Relaxed surfaces of Th3Sr2Hf5N10 (C2/m)

Miller indices refer to the conventional cell with roughly a = 24.2 Å, b = 3.3 Å, c = 7.0 Å, beta = 93.9°. A slab's termination, or an adsorbate's site, needn't be the most stable one. Unless it was free, the lattice is the bulk crystal's, which may come from another functional.

A (11-2) slab (25 Hf, 50 N, 10 Sr and 15 Th atoms), relaxed in r2SCAN:
100
Lattice="9.6759 0 0 -1.8424 12.077 0 0 0 25.6298" pbc="T T F"
Sr 5.109 4.849 7.718
Sr 2.802 7.235 7.688
N 2.41 4.587 7.897
N 0.156 7.199 7.941
N 7.539 9.469 7.903
N 5.194 11.88 7.869
N 4.751 2.212 8.003
Th 7.406 2.374 8.027
Th 0.442 9.713 7.964
Th 7.791 12.064 8
N 2.547 0.104 8.098
N 7.712 4.946 8.11
N 5.381 7.43 8.131
N 2.92 9.818 8.132
Hf 2.535 2.449 8.175
N 0.243 2.569 8.155
Hf 0.26 4.817 8.185
Hf 7.628 7.243 8.165
Hf 5.327 9.65 8.175
Hf 3.008 12.074 8.182
N 0.175 4.757 10.226
N 7.554 7.206 10.222
N 5.227 9.589 10.246
N 2.926 12.013 10.247
N 2.506 2.354 10.255
Hf 2.494 0.077 10.419
Th 7.386 0.116 10.439
Hf 0.198 2.493 10.431
Th 5.101 2.535 10.435
Hf 7.568 4.919 10.406
Sr 2.801 4.978 10.404
Hf 5.252 7.289 10.372
Hf 2.963 9.682 10.405
Th 7.829 9.807 10.426
N 0.718 9.876 10.443
N 0.296 0.28 10.545
N 7.671 2.702 10.541
N 5.358 5.07 10.493
Sr 0.509 7.315 10.46
N 3.071 7.51 10.523
N 2.492 0.04 12.623
N 7.543 4.886 12.605
N 5.257 7.327 12.621
N 2.94 9.69 12.619
N 0.223 2.483 12.661
Hf 0.25 0.219 12.815
Th 5.088 0.219 12.815
Th 2.825 2.624 12.837
Hf 7.62 2.669 12.796
Sr 0.48 5.063 12.825
Hf 5.312 5.064 12.808
Hf 3.021 7.451 12.822
Sr 7.853 7.452 12.805
Hf 0.713 9.846 12.833
Th 5.508 9.891 12.793
N 7.684 0.398 13.007
N 5.393 2.825 13.011
N 3.077 5.188 13.009
N 0.791 7.629 13.025
N 8.11 10.032 12.968
N 0.203 0.158 15.085
N 5.262 5.005 15.107
N 2.976 7.445 15.137
N 0.663 9.813 15.089
Th 2.79 0.322 15.191
Hf 7.682 0.362 15.21
N 7.616 2.639 15.186
Th 0.504 2.708 15.204
Hf 5.371 2.833 15.225
Sr 7.824 5.2 15.17
Sr 5.532 7.537 15.226
Hf 0.765 7.596 15.224
Th 3.232 9.98 15.194
Hf 8.135 10.022 15.199
Hf 3.082 5.226 15.258
N 5.408 0.502 15.383
N 3.106 2.926 15.384
N 0.779 5.309 15.408
N 8.158 7.758 15.404
N 5.827 10.161 15.374
Hf 5.325 0.441 17.448
Hf 8.073 7.698 17.444
N 7.629 0.334 17.532
N 5.414 2.697 17.498
Hf 3.006 2.865 17.455
N 2.952 5.085 17.499
Hf 0.705 5.272 17.465
N 0.622 7.569 17.52
N 8.09 9.946 17.475
Hf 5.798 10.066 17.455
Th 0.543 0.451 17.63
Th 0.928 10.141 17.603
N 3.583 10.304 17.626
Th 7.892 2.802 17.666
N 0.795 3.046 17.726
N 8.177 5.316 17.689
N 5.923 7.928 17.733
N 3.139 0.635 17.76
Sr 5.531 5.28 17.941
Sr 3.225 7.666 17.912

A (31-2) slab (25 Hf, 50 N, 10 Sr and 15 Th atoms), relaxed in r2SCAN:
100
Lattice="9.6759 0 0 -4.1364 12.4231 0 0 0 27.1614" pbc="T T F"
Sr 7.228 4.088 7.575
N 4.658 3.706 7.854
Hf 2.568 3.781 8.139
N 0.365 3.924 8.067
N 7.082 1.618 8.432
Th -0.044 1.688 8.451
Hf 4.9 1.744 8.625
N 2.569 1.827 8.611
N 5.2 11.612 8.835
Th -1.878 11.775 8.909
N 0.739 11.948 8.998
Hf 3.022 11.836 9.123
N -2.137 9.298 9.322
Th 0.453 9.518 9.34
Sr 2.878 7.164 9.527
N 2.96 9.68 9.5
Hf 5.332 9.538 9.596
N 0.159 7.058 9.747
N 2.489 4.534 10.029
Hf -2.079 7.231 10.003
N 5.39 7.378 9.988
Sr 5.115 4.839 10.134
Hf 0.187 4.858 10.084
N 7.673 4.942 10.232
N 4.827 2.16 10.667
Hf 2.484 2.297 10.837
Th 7.418 2.402 10.789
N 0.29 2.556 10.847
N 2.933 12.221 11.152
Th 0.002 -0.001 11.305
Hf 0.67 12.384 11.294
N 2.592 0.181 11.355
N 5.238 9.857 11.653
Hf 2.964 9.975 11.772
Th -1.827 10.094 11.767
N 0.72 10.155 11.753
N -2.104 7.529 12.06
Sr 0.507 7.633 12.218
Hf 5.263 7.641 12.207
N 3.076 7.868 12.29
N 0.145 5.103 12.414
Sr 2.757 5.335 12.541
Hf 7.63 5.315 12.612
N 5.362 5.486 12.745
N 2.51 2.779 12.966
Hf 0.235 3.009 13.023
Th 5.12 2.959 13.085
N 7.691 3.169 13.232
N 4.788 0.362 13.438
Hf 2.544 0.576 13.581
Th 7.382 0.576 13.581
N 0.3 0.79 13.724
N 2.937 10.406 13.93
Hf 0.717 10.567 14.138
Th 5.508 10.617 14.076
N -1.559 10.796 14.196
N 5.265 8.089 14.417
Hf 2.998 8.261 14.549
Sr -1.805 8.24 14.62
N 0.806 8.472 14.748
N 7.551 5.708 14.872
Sr 0.444 5.942 14.944
Hf 5.365 5.934 14.955
N 3.056 6.047 15.101
N 0.231 3.42 15.409
Th 2.779 3.482 15.394
Hf 7.664 3.601 15.39
N 5.39 3.719 15.508
N 2.496 0.972 15.806
Hf 0.281 1.191 15.868
Th 5.086 1.153 15.857
N 7.694 1.355 16.01
N 0.661 11.019 16.314
Hf -1.532 11.279 16.325
Th 3.21 11.173 16.372
N 5.8 11.416 16.495
N 2.954 8.633 16.93
Sr 5.513 8.737 17.027
Hf 0.765 8.717 17.077
N -1.538 9.042 17.132
N 5.237 6.198 17.174
Hf 3.031 6.344 17.158
N 0.793 6.517 17.414
Hf 5.296 4.038 17.566
Sr -1.927 6.412 17.635
N 7.668 3.895 17.661
Th 0.499 4.057 17.821
N 3.089 4.277 17.84
Hf 7.605 1.74 18.038
N 0.212 1.627 18.163
Th 2.829 1.8 18.252
N 5.427 1.964 18.326
Hf 5.727 11.831 18.536
N -1.618 11.749 18.55
Th 0.996 11.887 18.71
N 3.545 11.958 18.73
Hf -1.617 9.795 19.023
N 0.587 9.652 19.095
N 5.97 9.869 19.308
Sr 3.399 9.487 19.586

A (112) slab (25 Hf, 50 N, 10 Sr and 15 Th atoms), relaxed in r2SCAN:
100
Lattice="9.6759 0 0 0.4516 12.2084 0 0 0 27.4261" pbc="T T F"
Sr 3.006 7.296 7.653
N 9.688 7.587 7.837
Hf 7.562 7.482 8.101
N 5.408 7.447 8.151
N 7.483 9.494 8.352
Th 0.503 9.675 8.358
N 2.98 9.642 8.595
Hf 5.256 9.554 8.695
N 5.185 11.758 8.821
Th 7.765 11.896 8.982
N 0.705 11.984 9.112
Hf 3.018 11.862 9.178
N 2.451 1.796 9.434
Th 5.062 1.979 9.468
N 7.617 2.1 9.645
Hf 0.257 1.961 9.665
Sr 2.751 4.318 9.712
N 9.776 4.075 9.832
N 7.545 6.632 10.024
Hf 7.664 4.195 10.076
N 5.406 4.418 10.054
Sr 0.47 6.603 10.128
Hf 5.3 6.604 10.225
N 3.072 6.842 10.369
N 5.207 8.987 10.682
Hf 2.941 8.993 10.81
N 0.703 9.201 10.869
Th 7.837 9.181 10.889
N 2.921 11.328 11.17
Hf 0.664 11.447 11.375
Th 5.531 11.501 11.409
N 8.128 11.628 11.518
N 0.212 1.478 11.684
Th 2.818 1.647 11.912
Hf 7.569 1.592 11.888
N 5.373 1.795 12.036
N 7.559 3.858 12.093
Hf 5.275 4.021 12.285
Sr 0.504 4.012 12.361
N 3.071 4.104 12.444
N 5.246 6.263 12.468
Hf 2.999 6.32 12.687
Sr 7.873 6.359 12.707
N 0.787 6.474 12.917
N 2.931 8.563 12.947
Hf 0.718 8.649 13.189
Th 5.486 8.73 13.166
N 8.114 8.845 13.38
N 0.649 10.946 13.485
Th 3.245 11.099 13.713
Hf 8.083 11.099 13.713
N 5.842 11.253 13.941
N 7.601 1.146 14.046
Hf 5.322 1.342 14.237
Th 0.554 1.26 14.261
N 3.108 1.427 14.479
N 5.253 3.516 14.509
Sr 7.842 3.631 14.719
Hf 3.04 3.67 14.74
N 0.793 3.727 14.958
N 2.969 5.886 14.982
Hf 0.765 5.97 15.141
Sr 5.535 5.978 15.065
N 8.156 6.132 15.333
N 0.667 8.195 15.39
Th 3.222 8.343 15.514
Hf 8.146 8.398 15.538
N 5.827 8.512 15.743
N 8.039 10.57 15.908
Th 0.96 10.698 16.017
Hf 5.827 10.751 16.051
N 3.57 10.87 16.256
Th 7.878 0.809 16.537
N 5.336 0.789 16.557
Hf 3.099 0.997 16.616
N 0.832 1.003 16.744
N 2.968 3.148 17.057
Hf 0.739 3.386 17.201
Sr 5.569 3.387 17.298
N 8.17 3.358 17.402
N 0.634 5.572 17.372
Hf 8.051 5.795 17.35
N 5.94 5.915 17.594
Sr 3.288 5.672 17.714
N 8.099 7.89 17.781
Hf 5.783 8.029 17.761
Th 0.977 8.012 17.958
N 3.589 8.194 17.993
Hf 3.473 10.337 18.248
N 5.786 10.215 18.314
Th 8.402 10.302 18.444
N 1.306 10.441 18.605
Hf 0.783 0.436 18.731
N 3.06 0.349 18.831
Th 5.536 0.316 19.068
N 8.232 0.496 19.074
N 0.632 2.544 19.276
Hf 8.153 2.509 19.325
N 6.027 2.404 19.59
Sr 3.033 2.694 19.773

A (11-1) slab (20 Hf, 40 N, 8 Sr and 12 Th atoms), relaxed in r2SCAN with the first 30 atoms held:
80
Lattice="7.7671 0 0 -1.5808 12.114 0 0 0 27.376" pbc="T T F"
N 3.825 0.182 11.533
Th 4.203 2.735 11.482
Hf 2.321 10.018 11.777
N 2.416 7.815 12.021
Sr 2.014 5.253 12.062
N 1.717 2.673 12.154
Hf 1.74 0.407 12.371
N 0.183 10.256 12.587
N -0.516 5.113 12.72
Sr -0.114 7.675 12.679
Hf 7.345 2.911 12.964
N 7.423 0.633 13.208
N 5.134 7.646 13.332
Th 5.464 10.194 13.259
Hf 5.205 5.381 13.572
N 5.264 3.124 13.804
Th 4.909 0.543 13.869
N 2.974 10.076 13.934
Hf 3.033 7.82 14.167
N 3.104 5.554 14.406
N 2.396 0.454 14.531
Th 2.774 3.007 14.48
Hf 0.893 10.289 14.774
N 0.987 8.087 15.018
Sr 0.585 5.525 15.059
N 0.288 2.945 15.151
Hf 0.311 0.679 15.368
N -1.246 10.527 15.584
N 5.822 5.385 15.717
Sr 6.224 7.947 15.677
Th 5.733 11.741 7.416
N 5.649 9.435 8.025
N -0.164 1.72 8.271
Th 5.628 2.655 8.324
Hf 5.589 7.249 8.426
N 5.685 5.052 8.481
N 3.698 11.902 8.486
Sr 3.148 4.923 8.638
Hf 3.708 9.746 9.029
N 3.73 7.5 9.087
N 3.205 2.404 9.262
Hf 3.283 0.149 9.527
Sr 1.284 7.43 9.491
N 1.624 9.998 9.649
N 0.945 4.756 9.815
Hf 1.04 2.583 9.908
Th -0.793 10.013 10.101
N 6.526 7.356 10.227
N 1.209 0.308 10.303
Hf 6.683 5.048 10.498
N 6.638 2.879 10.734
Th 6.441 0.303 10.802
N 4.426 9.811 10.956
Hf 4.405 7.471 11.283
N 4.506 5.283 11.449
Hf 5.93 3.205 15.882
N 5.967 0.877 16.172
N 3.726 7.898 16.248
Th 3.99 10.375 16.228
Hf 3.817 5.707 16.48
N 3.837 3.381 16.822
Th 3.379 0.768 16.946
N 1.52 10.345 16.979
Hf 1.532 8.214 17.198
N 0.915 0.781 17.539
N 1.714 5.911 17.513
Th 1.232 3.193 17.561
Hf -0.629 10.568 17.61
N -0.495 8.446 17.938
Hf 6.578 0.893 18.132
N 6.603 3.157 18.079
Sr 6.96 5.784 18.369
N 4.998 10.799 18.534
Hf 4.629 3.3 18.723
N 4.445 5.609 18.784
N 4.645 1.151 19.049
N 2.656 8.329 19.154
Hf 2.631 6.246 19.296
Th 2.737 10.796 19.311
Sr 5.221 8.398 19.365
